Relaxed structures from a DFT study of HCl adsorbed on bare Ni(111)

They can include metastable forms and reference structures, such as a clean host or a free molecule. Learned potentials proposed many of the starting structures, and made any amorphous part.

A slab (ClHNi64, net moment 50.2 μB), relaxed in r2SCAN+rVV10 with the first 32 atoms held:
66
Lattice="9.8011 0 0 -4.9006 8.488 0 0 0 23" pbc="T T F"
Ni 0 1.415 5
Ni 2.45 1.415 5
Ni 4.901 1.415 5
Ni 7.351 1.415 5
Ni -1.225 3.537 5
Ni 1.225 3.537 5
Ni 3.675 3.537 5
Ni 6.126 3.537 5
Ni -2.45 5.659 5
Ni 0 5.659 5
Ni 2.45 5.659 5
Ni 4.901 5.659 5
Ni -3.675 7.781 5
Ni -1.225 7.781 5
Ni 1.225 7.781 5
Ni 3.675 7.781 5
Ni 1.225 0.707 7.001
Ni 3.675 0.707 7.001
Ni 6.126 0.707 7.001
Ni 8.576 0.707 7.001
Ni 0 2.829 7.001
Ni 2.45 2.829 7.001
Ni 4.901 2.829 7.001
Ni 7.351 2.829 7.001
Ni -1.225 4.951 7.001
Ni 1.225 4.951 7.001
Ni 3.675 4.951 7.001
Ni 6.126 4.951 7.001
Ni -2.45 7.073 7.001
Ni 0 7.073 7.001
Ni 2.45 7.073 7.001
Ni 4.901 7.073 7.001
Ni -1.211 2.115 8.989
Ni 1.236 2.114 8.985
Ni 3.688 2.115 8.991
Ni 6.138 2.114 8.991
Ni -2.436 4.237 8.991
Ni 0.014 4.244 9.007
Ni 2.462 4.237 8.986
Ni 4.913 4.236 8.991
Ni -3.662 6.359 8.989
Ni -1.205 6.354 9.01
Ni 1.232 6.354 9.007
Ni 3.688 6.36 8.985
Ni -4.888 8.48 8.99
Ni -2.438 8.48 8.989
Ni 0.013 8.479 8.991
Ni 2.463 8.479 8.989
Ni 0.021 1.402 10.974
Ni 2.471 1.403 10.977
Ni 4.92 1.405 10.977
Ni 7.371 1.402 10.977
Ni -1.213 3.513 10.969
Ni 1.258 3.51 10.958
Ni 3.696 3.524 10.98
Ni 6.143 3.524 10.977
Ni -2.445 5.646 10.969
Ni 2.489 5.643 10.958
Ni 4.921 5.647 10.977
Ni -3.656 7.769 10.976
Ni -1.212 7.782 10.969
Ni 1.251 7.782 10.969
Ni 3.696 7.768 10.974
Ni 0.019 5.647 11.07
H 1.255 4.922 13.55
Cl 0.14 5.575 13.605

A slab (ClHNi64, net moment 49.8 μB), relaxed in r2SCAN+rVV10 with the first 32 atoms held:
66
Lattice="9.8011 0 0 -4.9006 8.488 0 0 0 23" pbc="T T F"
Ni 0 1.415 5
Ni 2.45 1.415 5
Ni 4.901 1.415 5
Ni 7.351 1.415 5
Ni -1.225 3.537 5
Ni 1.225 3.537 5
Ni 3.675 3.537 5
Ni 6.126 3.537 5
Ni -2.45 5.659 5
Ni 0 5.659 5
Ni 2.45 5.659 5
Ni 4.901 5.659 5
Ni -3.675 7.781 5
Ni -1.225 7.781 5
Ni 1.225 7.781 5
Ni 3.675 7.781 5
Ni 1.225 0.707 7.001
Ni 3.675 0.707 7.001
Ni 6.126 0.707 7.001
Ni 8.576 0.707 7.001
Ni 0 2.829 7.001
Ni 2.45 2.829 7.001
Ni 4.901 2.829 7.001
Ni 7.351 2.829 7.001
Ni -1.225 4.951 7.001
Ni 1.225 4.951 7.001
Ni 3.675 4.951 7.001
Ni 6.126 4.951 7.001
Ni -2.45 7.073 7.001
Ni 0 7.073 7.001
Ni 2.45 7.073 7.001
Ni 4.901 7.073 7.001
Ni -1.208 2.112 8.987
Ni 1.245 2.114 8.998
Ni 3.676 2.109 9.004
Ni 6.132 2.111 8.983
Ni -2.437 4.245 8.983
Ni 0.012 4.247 8.987
Ni 2.459 4.239 8.99
Ni 4.912 4.237 8.981
Ni -3.663 6.372 9.004
Ni -1.208 6.371 9.004
Ni 1.233 6.362 8.983
Ni 3.684 6.36 8.989
Ni -4.883 8.475 8.998
Ni -2.431 8.477 9.002
Ni 0.004 8.471 9.005
Ni 2.454 8.476 8.987
Ni -0.012 1.422 10.957
Ni 2.465 1.433 11.018
Ni 4.945 1.434 10.96
Ni 7.369 1.409 10.968
Ni -1.211 3.524 10.968
Ni 1.242 3.538 10.967
Ni 3.697 3.539 10.973
Ni 6.145 3.526 10.971
Ni -2.445 5.611 10.96
Ni 0.029 5.627 10.99
Ni 2.482 5.641 10.974
Ni 4.909 5.639 10.973
Ni -3.684 7.759 11.018
Ni 1.268 7.772 10.99
Ni 3.683 7.766 10.967
Ni -1.2 7.767 11.081
H 0.081 7.027 11.933
Cl 2.377 0.043 12.834

A slab (ClHNi64, net moment 50.2 μB), relaxed in r2SCAN+rVV10 with the first 32 atoms held:
66
Lattice="9.8011 0 0 -4.9006 8.488 0 0 0 23" pbc="T T F"
Ni 0 1.415 5
Ni 2.45 1.415 5
Ni 4.901 1.415 5
Ni 7.351 1.415 5
Ni -1.225 3.537 5
Ni 1.225 3.537 5
Ni 3.675 3.537 5
Ni 6.126 3.537 5
Ni -2.45 5.659 5
Ni 0 5.659 5
Ni 2.45 5.659 5
Ni 4.901 5.659 5
Ni -3.675 7.781 5
Ni -1.225 7.781 5
Ni 1.225 7.781 5
Ni 3.675 7.781 5
Ni 1.225 0.707 7.001
Ni 3.675 0.707 7.001
Ni 6.126 0.707 7.001
Ni 8.576 0.707 7.001
Ni 0 2.829 7.001
Ni 2.45 2.829 7.001
Ni 4.901 2.829 7.001
Ni 7.351 2.829 7.001
Ni -1.225 4.951 7.001
Ni 1.225 4.951 7.001
Ni 3.675 4.951 7.001
Ni 6.126 4.951 7.001
Ni -2.45 7.073 7.001
Ni 0 7.073 7.001
Ni 2.45 7.073 7.001
Ni 4.901 7.073 7.001
Ni -1.213 2.114 8.989
Ni 1.238 2.114 8.991
Ni 3.687 2.114 8.991
Ni 6.139 2.114 8.988
Ni -2.437 4.245 9.011
Ni 0.012 4.237 8.991
Ni 2.463 4.236 8.992
Ni 4.915 4.237 8.991
Ni -3.656 6.355 9.006
Ni -1.219 6.355 9.008
Ni 1.237 6.359 8.989
Ni 3.689 6.359 8.989
Ni -4.889 8.48 8.985
Ni -2.437 8.479 8.987
Ni 0.013 8.479 8.985
Ni 2.463 8.48 8.99
Ni 0.021 1.402 10.977
Ni 2.47 1.403 10.979
Ni 4.92 1.402 10.977
Ni 7.371 1.401 10.976
Ni -1.197 3.511 10.969
Ni 1.248 3.522 10.977
Ni 3.693 3.523 10.977
Ni 6.138 3.511 10.968
Ni 0.035 5.645 10.97
Ni 2.471 5.647 10.977
Ni 4.907 5.645 10.969
Ni -3.661 7.786 10.958
Ni -1.2 7.786 10.96
Ni 1.245 7.769 10.975
Ni 3.696 7.769 10.975
Ni -2.43 5.645 11.069
Cl -2.435 5.751 13.608
H -2.544 7.039 13.586

A slab (ClHNi64, net moment 49.9 μB), relaxed in r2SCAN+rVV10 with the first 32 atoms held:
66
Lattice="9.8011 0 0 -4.9006 8.488 0 0 0 23" pbc="T T F"
Ni 0 1.415 5
Ni 2.45 1.415 5
Ni 4.901 1.415 5
Ni 7.351 1.415 5
Ni -1.225 3.537 5
Ni 1.225 3.537 5
Ni 3.675 3.537 5
Ni 6.126 3.537 5
Ni -2.45 5.659 5
Ni 0 5.659 5
Ni 2.45 5.659 5
Ni 4.901 5.659 5
Ni -3.675 7.781 5
Ni -1.225 7.781 5
Ni 1.225 7.781 5
Ni 3.675 7.781 5
Ni 1.225 0.707 7.001
Ni 3.675 0.707 7.001
Ni 6.126 0.707 7.001
Ni 8.576 0.707 7.001
Ni 0 2.829 7.001
Ni 2.45 2.829 7.001
Ni 4.901 2.829 7.001
Ni 7.351 2.829 7.001
Ni -1.225 4.951 7.001
Ni 1.225 4.951 7.001
Ni 3.675 4.951 7.001
Ni 6.126 4.951 7.001
Ni -2.45 7.073 7.001
Ni 0 7.073 7.001
Ni 2.45 7.073 7.001
Ni 4.901 7.073 7.001
Ni 0.01 0.002 8.999
Ni 2.466 0.002 8.998
Ni -1.204 2.109 9.004
Ni 1.237 2.126 9.003
Ni 3.678 2.109 9.003
Ni 6.137 2.116 8.982
Ni -2.431 4.235 8.983
Ni 0.024 4.237 9.005
Ni 2.45 4.236 9.002
Ni 4.905 4.235 8.984
Ni -3.664 6.364 8.985
Ni -1.206 6.356 8.988
Ni 1.237 6.357 8.983
Ni 3.679 6.355 8.987
Ni 0.011 8.479 8.989
Ni 2.462 8.479 8.99
Ni -0.008 1.395 11.02
Ni 2.497 1.393 11.019
Ni 4.935 1.404 10.974
Ni 7.356 1.402 10.973
Ni -1.246 3.538 10.96
Ni 3.735 3.536 10.961
Ni 6.144 3.529 10.973
Ni -2.437 5.647 10.968
Ni 4.924 5.647 10.967
Ni 0.003 5.67 10.989
Ni 2.485 5.667 10.988
Ni -3.656 7.735 10.954
Ni -1.198 7.765 10.967
Ni 1.243 7.786 10.972
Ni 3.684 7.764 10.967
Ni 1.243 3.538 11.081
H 1.239 5.036 11.93
Cl 1.252 1.999 12.829

A slab (ClHNi64, net moment 49.9 μB), relaxed in r2SCAN+rVV10 with the first 32 atoms held:
66
Lattice="9.8011 0 0 -4.9006 8.488 0 0 0 23" pbc="T T F"
Ni 0 1.415 5
Ni 2.45 1.415 5
Ni 4.901 1.415 5
Ni 7.351 1.415 5
Ni -1.225 3.537 5
Ni 1.225 3.537 5
Ni 3.675 3.537 5
Ni 6.126 3.537 5
Ni -2.45 5.659 5
Ni 0 5.659 5
Ni 2.45 5.659 5
Ni 4.901 5.659 5
Ni -3.675 7.781 5
Ni -1.225 7.781 5
Ni 1.225 7.781 5
Ni 3.675 7.781 5
Ni 1.225 0.707 7.001
Ni 3.675 0.707 7.001
Ni 6.126 0.707 7.001
Ni 8.576 0.707 7.001
Ni 0 2.829 7.001
Ni 2.45 2.829 7.001
Ni 4.901 2.829 7.001
Ni 7.351 2.829 7.001
Ni -1.225 4.951 7.001
Ni 1.225 4.951 7.001
Ni 3.675 4.951 7.001
Ni 6.126 4.951 7.001
Ni -2.45 7.073 7.001
Ni 0 7.073 7.001
Ni 2.45 7.073 7.001
Ni 4.901 7.073 7.001
Ni -1.211 2.118 8.981
Ni 1.236 2.114 8.983
Ni 3.69 2.11 8.986
Ni 6.14 2.109 8.987
Ni -2.433 4.239 8.981
Ni 2.457 4.238 8.989
Ni 4.916 4.235 8.993
Ni 0.01 4.261 9.025
Ni -3.653 6.352 8.993
Ni -1.212 6.36 9
Ni 1.221 6.355 9.008
Ni 3.685 6.357 8.987
Ni -4.886 8.478 8.981
Ni -2.421 8.466 9.018
Ni 0.011 8.47 8.99
Ni 2.451 8.467 9.011
Ni 0.027 1.391 10.961
Ni 2.461 1.412 10.973
Ni 4.92 1.439 10.958
Ni 7.382 1.404 10.963
Ni -1.206 3.484 10.981
Ni 1.264 3.502 10.975
Ni 3.695 3.521 10.979
Ni 6.132 3.514 10.973
Ni -2.473 5.621 10.984
Ni 2.503 5.621 10.965
Ni 4.916 5.641 10.973
Ni -3.666 7.765 10.97
Ni -1.244 7.804 11.025
Ni 1.295 7.793 11.005
Ni 3.717 7.765 10.967
Ni 0.025 5.608 11.087
H -1.309 4.817 11.919
Cl 0.073 7.225 12.802

A slab (ClHNi64, net moment 39.6 μB), relaxed in rev-vdW-DF2 with the first 32 atoms held:
66
Lattice="9.8913 0 0 -4.9457 8.5661 0 0 0 23.2116" pbc="T T F"
Ni 0 1.428 5.046
Ni 2.472 1.428 5.046
Ni 4.946 1.428 5.046
Ni 7.419 1.428 5.046
Ni -1.236 3.57 5.046
Ni 1.236 3.57 5.046
Ni 3.709 3.57 5.046
Ni 6.182 3.57 5.046
Ni -2.473 5.711 5.046
Ni 0 5.711 5.046
Ni 2.473 5.711 5.046
Ni 4.946 5.711 5.046
Ni -3.709 7.853 5.046
Ni -1.236 7.853 5.046
Ni 1.236 7.853 5.046
Ni 3.709 7.853 5.046
Ni 1.236 0.714 7.065
Ni 3.709 0.714 7.065
Ni 6.182 0.714 7.065
Ni 8.655 0.714 7.065
Ni 0 2.855 7.065
Ni 2.472 2.855 7.065
Ni 4.946 2.855 7.065
Ni 7.419 2.855 7.065
Ni -1.236 4.997 7.065
Ni 1.236 4.997 7.065
Ni 3.709 4.997 7.065
Ni 6.182 4.997 7.065
Ni -2.473 7.138 7.065
Ni 0 7.138 7.065
Ni 2.473 7.138 7.065
Ni 4.946 7.138 7.065
Ni -1.231 2.139 9.075
Ni 1.239 2.138 9.073
Ni 3.713 2.139 9.079
Ni 6.186 2.139 9.078
Ni -2.469 4.281 9.076
Ni 0.004 4.289 9.092
Ni 2.477 4.28 9.073
Ni 4.949 4.281 9.079
Ni -3.705 6.423 9.076
Ni -1.225 6.418 9.095
Ni 1.233 6.418 9.092
Ni 3.713 6.424 9.073
Ni -4.942 8.563 9.077
Ni -2.47 8.562 9.076
Ni 0.004 8.563 9.075
Ni 2.477 8.562 9.075
Ni 0.004 1.425 11.074
Ni 2.475 1.426 11.076
Ni 4.949 1.429 11.075
Ni 7.423 1.425 11.075
Ni -1.241 3.557 11.066
Ni 1.252 3.555 11.06
Ni 3.714 3.566 11.08
Ni 6.182 3.566 11.075
Ni -2.484 5.707 11.067
Ni 2.493 5.704 11.06
Ni 4.948 5.709 11.076
Ni 3.713 7.85 11.074
Ni -3.708 7.851 11.076
Ni -1.239 7.863 11.067
Ni 1.244 7.862 11.066
Ni 0.001 5.71 11.161
H 1.244 4.989 13.634
Cl 0.116 5.643 13.715

A slab (ClHNi64, net moment 39.7 μB), relaxed in vdW-DF2 with the first 32 atoms held:
66
Lattice="10.2343 0 0 -5.1172 8.8632 0 0 0 24.0166" pbc="T T F"
Ni 0 1.478 5.221
Ni 2.558 1.478 5.221
Ni 5.118 1.478 5.221
Ni 7.676 1.478 5.221
Ni -1.279 3.693 5.221
Ni 1.279 3.693 5.221
Ni 3.837 3.693 5.221
Ni 6.397 3.693 5.221
Ni -2.558 5.909 5.221
Ni 0 5.909 5.221
Ni 2.558 5.909 5.221
Ni 5.118 5.909 5.221
Ni -3.837 8.125 5.221
Ni -1.279 8.125 5.221
Ni 1.279 8.125 5.221
Ni 3.837 8.125 5.221
Ni 1.279 0.738 7.31
Ni 3.837 0.738 7.31
Ni 6.397 0.738 7.31
Ni 8.955 0.738 7.31
Ni 0 2.954 7.31
Ni 2.558 2.954 7.31
Ni 5.118 2.954 7.31
Ni 7.676 2.954 7.31
Ni -1.279 5.17 7.31
Ni 1.279 5.17 7.31
Ni 3.837 5.17 7.31
Ni 6.397 5.17 7.31
Ni -2.558 7.386 7.31
Ni 0 7.386 7.31
Ni 2.558 7.386 7.31
Ni 5.118 7.386 7.31
Ni -0.001 0 9.394
Ni 2.558 0 9.394
Ni 5.117 0 9.393
Ni 7.675 0 9.393
Ni -1.28 2.216 9.393
Ni 1.279 2.215 9.391
Ni 3.837 2.216 9.393
Ni 6.396 2.216 9.393
Ni -2.559 4.432 9.394
Ni -0.001 4.431 9.392
Ni 2.558 4.431 9.392
Ni 5.117 4.432 9.393
Ni -3.838 6.647 9.394
Ni -1.28 6.647 9.393
Ni 1.279 6.647 9.392
Ni 3.838 6.648 9.391
Ni -0.003 1.479 11.461
Ni 2.555 1.479 11.461
Ni 5.114 1.479 11.461
Ni 7.673 1.478 11.461
Ni -1.282 3.694 11.462
Ni 1.276 3.694 11.457
Ni 3.835 3.694 11.46
Ni 6.394 3.694 11.461
Ni -2.562 5.91 11.462
Ni -0.003 5.91 11.459
Ni 2.556 5.91 11.457
Ni 5.114 5.91 11.461
Ni -3.841 8.126 11.462
Ni -1.282 8.126 11.462
Ni 1.276 8.126 11.462
Ni 3.835 8.125 11.461
H 1.685 4.943 13.8
Cl 1.706 4.935 15.104

A slab (ClHNi64, net moment 41.9 μB), relaxed in RPBE with the first 32 atoms held:
66
Lattice="10.0491 0 0 -5.0245 8.7028 0 0 0 23.5819" pbc="T T F"
Ni 0 1.451 5.126
Ni 2.512 1.451 5.126
Ni 5.025 1.451 5.126
Ni 7.537 1.451 5.126
Ni -1.256 3.627 5.126
Ni 1.256 3.627 5.126
Ni 3.768 3.627 5.126
Ni 6.281 3.627 5.126
Ni -2.512 5.802 5.126
Ni 0 5.802 5.126
Ni 2.512 5.802 5.126
Ni 5.025 5.802 5.126
Ni -3.768 7.978 5.126
Ni -1.256 7.978 5.126
Ni 1.256 7.978 5.126
Ni 3.768 7.978 5.126
Ni 1.256 0.725 7.178
Ni 3.768 0.725 7.178
Ni 6.281 0.725 7.178
Ni 8.793 0.725 7.178
Ni 0 2.901 7.178
Ni 2.512 2.901 7.178
Ni 5.025 2.901 7.178
Ni 7.537 2.901 7.178
Ni -1.256 5.076 7.178
Ni 1.256 5.076 7.178
Ni 3.768 5.076 7.178
Ni 6.281 5.076 7.178
Ni -2.512 7.252 7.178
Ni 0 7.252 7.178
Ni 2.512 7.252 7.178
Ni 5.025 7.252 7.178
Ni -1.25 2.172 9.221
Ni 1.262 2.172 9.22
Ni 3.775 2.172 9.221
Ni 6.287 2.172 9.221
Ni -2.506 4.348 9.221
Ni 0.006 4.348 9.221
Ni 2.518 4.347 9.22
Ni 5.031 4.347 9.221
Ni -3.762 6.523 9.222
Ni -1.25 6.523 9.221
Ni 1.262 6.523 9.221
Ni 3.775 6.523 9.22
Ni -5.019 8.699 9.222
Ni -2.506 8.699 9.221
Ni 0.006 8.699 9.221
Ni 2.518 8.699 9.221
Ni 0.009 1.446 11.246
Ni 2.521 1.446 11.246
Ni 5.033 1.445 11.245
Ni 7.545 1.445 11.246
Ni -1.247 3.621 11.246
Ni 1.265 3.621 11.244
Ni 3.776 3.622 11.246
Ni 6.289 3.621 11.245
Ni -2.503 5.797 11.246
Ni 0.01 5.796 11.247
Ni 2.521 5.796 11.244
Ni 5.033 5.797 11.246
Ni -3.76 7.972 11.246
Ni -1.248 7.972 11.246
Ni 1.265 7.971 11.246
Ni 3.777 7.972 11.246
H 1.544 4.899 14.118
Cl 1.534 4.894 15.414

A slab (ClHNi64, net moment 39.4 μB), relaxed in rev-vdW-DF2 with the first 32 atoms held:
66
Lattice="9.8913 0 0 -4.9457 8.5661 0 0 0 23.2116" pbc="T T F"
Ni 0 1.428 5.046
Ni 2.472 1.428 5.046
Ni 4.946 1.428 5.046
Ni 7.419 1.428 5.046
Ni -1.236 3.57 5.046
Ni 1.236 3.57 5.046
Ni 3.709 3.57 5.046
Ni 6.182 3.57 5.046
Ni -2.473 5.711 5.046
Ni 0 5.711 5.046
Ni 2.473 5.711 5.046
Ni 4.946 5.711 5.046
Ni -3.709 7.853 5.046
Ni -1.236 7.853 5.046
Ni 1.236 7.853 5.046
Ni 3.709 7.853 5.046
Ni 1.236 0.714 7.065
Ni 3.709 0.714 7.065
Ni 6.182 0.714 7.065
Ni 8.655 0.714 7.065
Ni 0 2.855 7.065
Ni 2.472 2.855 7.065
Ni 4.946 2.855 7.065
Ni 7.419 2.855 7.065
Ni -1.236 4.997 7.065
Ni 1.236 4.997 7.065
Ni 3.709 4.997 7.065
Ni 6.182 4.997 7.065
Ni -2.473 7.138 7.065
Ni 0 7.138 7.065
Ni 2.473 7.138 7.065
Ni 4.946 7.138 7.065
Ni -1.231 2.139 9.069
Ni 1.242 2.136 9.072
Ni 3.712 2.137 9.07
Ni 6.185 2.134 9.074
Ni -2.468 4.279 9.071
Ni 0.007 4.297 9.097
Ni 2.479 4.278 9.075
Ni 4.947 4.278 9.079
Ni -3.704 6.424 9.072
Ni -1.228 6.426 9.084
Ni 1.237 6.423 9.085
Ni 3.713 6.422 9.071
Ni -4.94 8.565 9.069
Ni -2.454 8.559 9.101
Ni 0.005 8.561 9.089
Ni 2.462 8.554 9.096
Ni 0.004 1.423 11.068
Ni 2.46 1.434 11.1
Ni 7.435 1.435 11.066
Ni 4.955 1.455 11.088
Ni -1.238 3.549 11.069
Ni 1.234 3.556 11.064
Ni 3.716 3.573 11.108
Ni 6.201 3.571 11.07
Ni -2.5 5.69 11.056
Ni 0.007 5.654 11.125
Ni 2.513 5.689 11.055
Ni 4.951 5.705 11.071
Ni -3.723 7.852 11.067
Ni -1.278 7.855 11.118
Ni 1.292 7.873 11.122
Ni 3.734 7.85 11.069
H 3.706 2.144 12.025
Cl 0.014 7.135 12.846

A slab (ClHNi64, net moment 39.7 μB), relaxed in vdW-DF2 with the first 32 atoms held:
66
Lattice="10.2343 0 0 -5.1172 8.8632 0 0 0 24.0166" pbc="T T F"
Ni 0 1.478 5.221
Ni 2.558 1.478 5.221
Ni 5.118 1.478 5.221
Ni 7.676 1.478 5.221
Ni -1.279 3.693 5.221
Ni 1.279 3.693 5.221
Ni 3.837 3.693 5.221
Ni 6.397 3.693 5.221
Ni -2.558 5.909 5.221
Ni 0 5.909 5.221
Ni 2.558 5.909 5.221
Ni 5.118 5.909 5.221
Ni -3.837 8.125 5.221
Ni -1.279 8.125 5.221
Ni 1.279 8.125 5.221
Ni 3.837 8.125 5.221
Ni 1.279 0.738 7.31
Ni 3.837 0.738 7.31
Ni 6.397 0.738 7.31
Ni 8.955 0.738 7.31
Ni 0 2.954 7.31
Ni 2.558 2.954 7.31
Ni 5.118 2.954 7.31
Ni 7.676 2.954 7.31
Ni -1.279 5.17 7.31
Ni 1.279 5.17 7.31
Ni 3.837 5.17 7.31
Ni 6.397 5.17 7.31
Ni -2.558 7.386 7.31
Ni 0 7.386 7.31
Ni 2.558 7.386 7.31
Ni 5.118 7.386 7.31
Ni 0.002 0.001 9.379
Ni -1.278 2.215 9.381
Ni 1.283 2.21 9.384
Ni 3.838 2.212 9.379
Ni 6.397 2.208 9.386
Ni -2.556 4.429 9.381
Ni 2.562 4.428 9.387
Ni 5.114 4.427 9.394
Ni 0.005 4.454 9.419
Ni -3.835 6.649 9.383
Ni 1.274 6.649 9.403
Ni 3.838 6.647 9.382
Ni -1.272 6.652 9.399
Ni 2.539 8.849 9.42
Ni -2.538 8.856 9.426
Ni 0.003 8.859 9.408
Ni -0.001 1.474 11.449
Ni 7.687 1.49 11.45
Ni 1.268 3.682 11.445
Ni -2.601 5.887 11.431
Ni 2.603 5.885 11.43
Ni 2.537 1.487 11.495
Ni 5.122 1.519 11.47
Ni -1.288 3.672 11.453
Ni 3.839 3.704 11.502
Ni 6.414 3.701 11.45
Ni 0.001 5.838 11.518
Ni 5.115 5.907 11.454
Ni -3.862 8.129 11.451
Ni -1.343 8.131 11.507
Ni 3.861 8.126 11.453
Ni 1.343 8.158 11.516
H 3.829 2.223 12.385
Cl 0.012 7.381 13.333

A slab (ClHNi64, net moment 41.8 μB), relaxed in RPBE with the first 32 atoms held:
66
Lattice="10.0491 0 0 -5.0245 8.7028 0 0 0 23.5819" pbc="T T F"
Ni 0 1.451 5.126
Ni 2.512 1.451 5.126
Ni 5.025 1.451 5.126
Ni 7.537 1.451 5.126
Ni -1.256 3.627 5.126
Ni 1.256 3.627 5.126
Ni 3.768 3.627 5.126
Ni 6.281 3.627 5.126
Ni -2.512 5.802 5.126
Ni 0 5.802 5.126
Ni 2.512 5.802 5.126
Ni 5.025 5.802 5.126
Ni -3.768 7.978 5.126
Ni -1.256 7.978 5.126
Ni 1.256 7.978 5.126
Ni 3.768 7.978 5.126
Ni 1.256 0.725 7.178
Ni 3.768 0.725 7.178
Ni 6.281 0.725 7.178
Ni 8.793 0.725 7.178
Ni 0 2.901 7.178
Ni 2.512 2.901 7.178
Ni 5.025 2.901 7.178
Ni 7.537 2.901 7.178
Ni -1.256 5.076 7.178
Ni 1.256 5.076 7.178
Ni 3.768 5.076 7.178
Ni 6.281 5.076 7.178
Ni -2.512 7.252 7.178
Ni 0 7.252 7.178
Ni 2.512 7.252 7.178
Ni 5.025 7.252 7.178
Ni -1.249 2.172 9.211
Ni 1.264 2.169 9.214
Ni 3.774 2.17 9.208
Ni 6.285 2.167 9.215
Ni -2.506 4.346 9.212
Ni 2.52 4.346 9.216
Ni 5.027 4.345 9.221
Ni 0.009 4.367 9.242
Ni -3.761 6.525 9.213
Ni -1.245 6.528 9.226
Ni 1.258 6.525 9.228
Ni 3.773 6.524 9.212
Ni -5.017 8.701 9.21
Ni -2.488 8.693 9.248
Ni 0.007 8.697 9.232
Ni 2.501 8.688 9.242
Ni 0.008 1.443 11.235
Ni 7.556 1.455 11.234
Ni -1.254 3.604 11.237
Ni 1.255 3.613 11.232
Ni 6.304 3.627 11.238
Ni -2.539 5.778 11.223
Ni 2.559 5.777 11.221
Ni 5.033 5.795 11.239
Ni -3.778 7.976 11.236
Ni 3.796 7.974 11.237
Ni 2.508 1.458 11.272
Ni 5.034 1.482 11.258
Ni 3.777 3.625 11.278
Ni 0.011 5.747 11.301
Ni -1.291 7.976 11.297
Ni 1.311 7.994 11.299
H 3.771 2.178 12.189
Cl 0.015 7.244 13.074
